Relaxed surfaces of Th2NiN3 (Immm)

Miller indices refer to the conventional cell with roughly a = 3.9 Å, b = 3.5 Å, c = 12.8 Å. A slab's termination, or an adsorbate's site, needn't be the most stable one. Unless it was free, the lattice is the bulk crystal's, which may come from another functional.

A (013) slab (36 N, 12 Ni and 24 Th atoms), relaxed in RPBE:
72
Lattice="8.4803 0 0 -3.5916 15.1803 0 0 0 23.7666" pbc="T T F"
N 7.939 1.874 8.263
N 7.041 5.669 8.263
N 6.143 9.464 8.263
N 5.245 13.259 8.263
Th 6.436 3.522 8.885
Th 5.538 7.317 8.885
Th 4.64 11.113 8.885
Th 3.742 14.908 8.885
N 3.75 2.888 9.143
N 2.852 6.683 9.143
N 1.955 10.478 9.143
N 1.057 14.274 9.143
Ni 4.434 1.046 9.357
Th 1.457 2.347 9.368
Ni 3.536 4.842 9.357
Th 0.559 6.142 9.368
Ni 2.638 8.637 9.357
Th -0.338 9.937 9.368
Ni 1.741 12.432 9.357
Th -1.236 13.732 9.368
N 0.716 0.168 10.46
N -0.182 3.963 10.46
N -1.08 7.758 10.46
N -1.978 11.553 10.46
N 5.962 1.408 10.663
N 5.064 5.203 10.663
N 4.166 8.998 10.663
N 3.268 12.793 10.663
Th 4.229 3.002 11.671
Th 3.331 6.797 11.671
Th 2.433 10.592 11.671
Th 1.535 14.387 11.671
Ni 2.217 0.523 11.883
N 1.768 2.42 11.883
Ni 1.319 4.318 11.883
N 0.87 6.215 11.883
Ni 0.422 8.113 11.883
N -0.027 10.01 11.883
Ni -0.476 11.908 11.883
N -0.925 13.806 11.883
Th 7.788 1.839 12.096
Th 6.89 5.634 12.096
Th 5.992 9.429 12.096
Th 5.094 13.224 12.096
N 6.055 3.433 13.104
N 5.158 7.228 13.104
N 4.26 11.023 13.104
N 3.362 14.818 13.104
N 3.718 0.878 13.307
N 2.821 4.673 13.307
N 1.923 8.468 13.307
N 1.025 12.263 13.307
Ni 0 -0.001 14.409
Th 2.079 2.494 14.399
Ni -0.898 3.794 14.409
Th 1.181 6.289 14.399
Ni -1.795 7.589 14.409
Th 0.284 10.084 14.399
Ni -2.693 11.384 14.409
Th -0.614 13.879 14.399
N -0.214 1.952 14.623
N -1.112 5.747 14.623
N -2.009 9.542 14.623
N -2.907 13.338 14.623
Th 5.581 1.318 14.881
Th 4.683 5.113 14.881
Th 3.785 8.908 14.881
Th 2.887 12.703 14.881
N 4.078 2.966 15.503
N 3.18 6.762 15.503
N 2.283 10.557 15.503
N 1.385 14.352 15.503

A (013) slab with H added as an adsorbate (1 H, 36 N, 12 Ni and 24 Th atoms), relaxed in RPBE with the first 44 atoms held:
73
Lattice="8.4803 0 0 -3.5916 15.1803 0 0 0 23.7666" pbc="T T F"
N 7.939 1.874 7.013
N 7.041 5.669 7.013
N 6.143 9.464 7.013
N 5.245 13.259 7.013
Th 6.436 3.522 7.635
Th 5.538 7.317 7.635
Th 4.64 11.113 7.635
Th 3.742 14.908 7.635
N 3.75 2.888 7.893
N 2.852 6.683 7.893
N 1.955 10.478 7.893
N 1.057 14.274 7.893
Ni 4.434 1.046 8.107
Th 1.457 2.347 8.118
Ni 3.536 4.842 8.107
Th 0.559 6.142 8.118
Ni 2.638 8.637 8.107
Th -0.338 9.937 8.118
Ni 1.741 12.432 8.107
Th -1.236 13.732 8.118
N 0.716 0.168 9.21
N -0.182 3.963 9.21
N -1.08 7.758 9.21
N -1.978 11.553 9.21
N 5.962 1.408 9.413
N 5.064 5.203 9.413
N 4.166 8.998 9.413
N 3.268 12.793 9.413
Th 4.229 3.002 10.421
Th 3.331 6.797 10.421
Th 2.433 10.592 10.421
Th 1.535 14.387 10.421
Ni 2.217 0.523 10.633
N 1.768 2.42 10.633
Ni 1.319 4.318 10.633
N 0.87 6.215 10.633
Ni 0.422 8.113 10.633
N -0.027 10.01 10.633
Ni -0.476 11.908 10.633
N -0.925 13.806 10.633
Th 7.788 1.839 10.846
Th 6.89 5.634 10.846
Th 5.992 9.429 10.846
Th 5.094 13.224 10.846
N 6.039 3.447 11.876
N 4.232 10.982 11.885
N 3.357 14.824 11.866
N 5.072 7.195 11.959
N 3.722 0.876 12.065
N 2.846 4.711 12.089
N 1.951 8.44 12.098
N 1.034 12.264 12.056
Th 2.117 2.515 13.137
Th 1.099 6.269 13.128
Ni -0.007 0.076 13.164
Ni -0.854 3.71 13.169
Ni -1.765 7.651 13.171
Th 0.299 10.089 13.154
Ni -2.617 11.361 13.172
Th -0.64 13.856 13.158
N -1.133 5.731 13.293
N -2.947 13.335 13.286
N -2.029 9.538 13.397
N -0.188 1.948 13.45
Th 5.571 1.285 13.64
Th 4.773 5.076 13.593
Th 3.808 8.983 13.603
Th 2.912 12.718 13.615
N 4.108 2.977 14.258
N 2.297 10.56 14.27
N 1.375 14.337 14.264
N 3.153 6.747 14.506
H 2.968 6.694 15.522

A (013) slab with H added as an adsorbate (1 H, 36 N, 12 Ni and 24 Th atoms), relaxed in RPBE with the first 44 atoms held:
73
Lattice="8.4803 0 0 -3.5916 15.1803 0 0 0 23.7666" pbc="T T F"
N 7.939 1.874 7.013
N 7.041 5.669 7.013
N 6.143 9.464 7.013
N 5.245 13.259 7.013
Th 6.436 3.522 7.635
Th 5.538 7.317 7.635
Th 4.64 11.113 7.635
Th 3.742 14.908 7.635
N 3.75 2.888 7.893
N 2.852 6.683 7.893
N 1.955 10.478 7.893
N 1.057 14.274 7.893
Ni 4.434 1.046 8.107
Th 1.457 2.347 8.118
Ni 3.536 4.842 8.107
Th 0.559 6.142 8.118
Ni 2.638 8.637 8.107
Th -0.338 9.937 8.118
Ni 1.741 12.432 8.107
Th -1.236 13.732 8.118
N 0.716 0.168 9.21
N -0.182 3.963 9.21
N -1.08 7.758 9.21
N -1.978 11.553 9.21
N 5.962 1.408 9.413
N 5.064 5.203 9.413
N 4.166 8.998 9.413
N 3.268 12.793 9.413
Th 4.229 3.002 10.421
Th 3.331 6.797 10.421
Th 2.433 10.592 10.421
Th 1.535 14.387 10.421
Ni 2.217 0.523 10.633
N 1.768 2.42 10.633
Ni 1.319 4.318 10.633
N 0.87 6.215 10.633
Ni 0.422 8.113 10.633
N -0.027 10.01 10.633
Ni -0.476 11.908 10.633
N -0.925 13.806 10.633
Th 7.788 1.839 10.846
Th 6.89 5.634 10.846
Th 5.992 9.429 10.846
Th 5.094 13.224 10.846
N 6.033 3.444 11.858
N 5.166 7.234 11.854
N 4.253 11.003 11.855
N 3.711 0.869 12.047
N 1.042 12.259 12.05
N 3.406 14.828 11.953
N 2.814 4.689 12.057
N 1.921 8.466 12.065
Th 1.191 6.294 13.136
Th 0.3 10.09 13.137
Ni 0.041 0.009 13.211
Th 2.03 2.476 13.166
Ni 7.518 3.89 13.156
Ni 6.667 7.583 13.176
Ni 5.788 11.272 13.155
Th -0.654 13.875 13.173
N -0.289 1.995 13.257
N -2.948 13.268 13.255
N -1.127 5.775 13.429
N -2.002 9.509 13.435
Th 5.552 1.321 13.627
Th 4.65 5.096 13.635
Th 3.776 8.904 13.645
Th 2.882 12.704 13.624
H 1.351 0.319 14.102
N 1.37 14.344 14.25
N 4.042 2.965 14.255
N 3.164 6.762 14.26
N 2.273 10.547 14.259
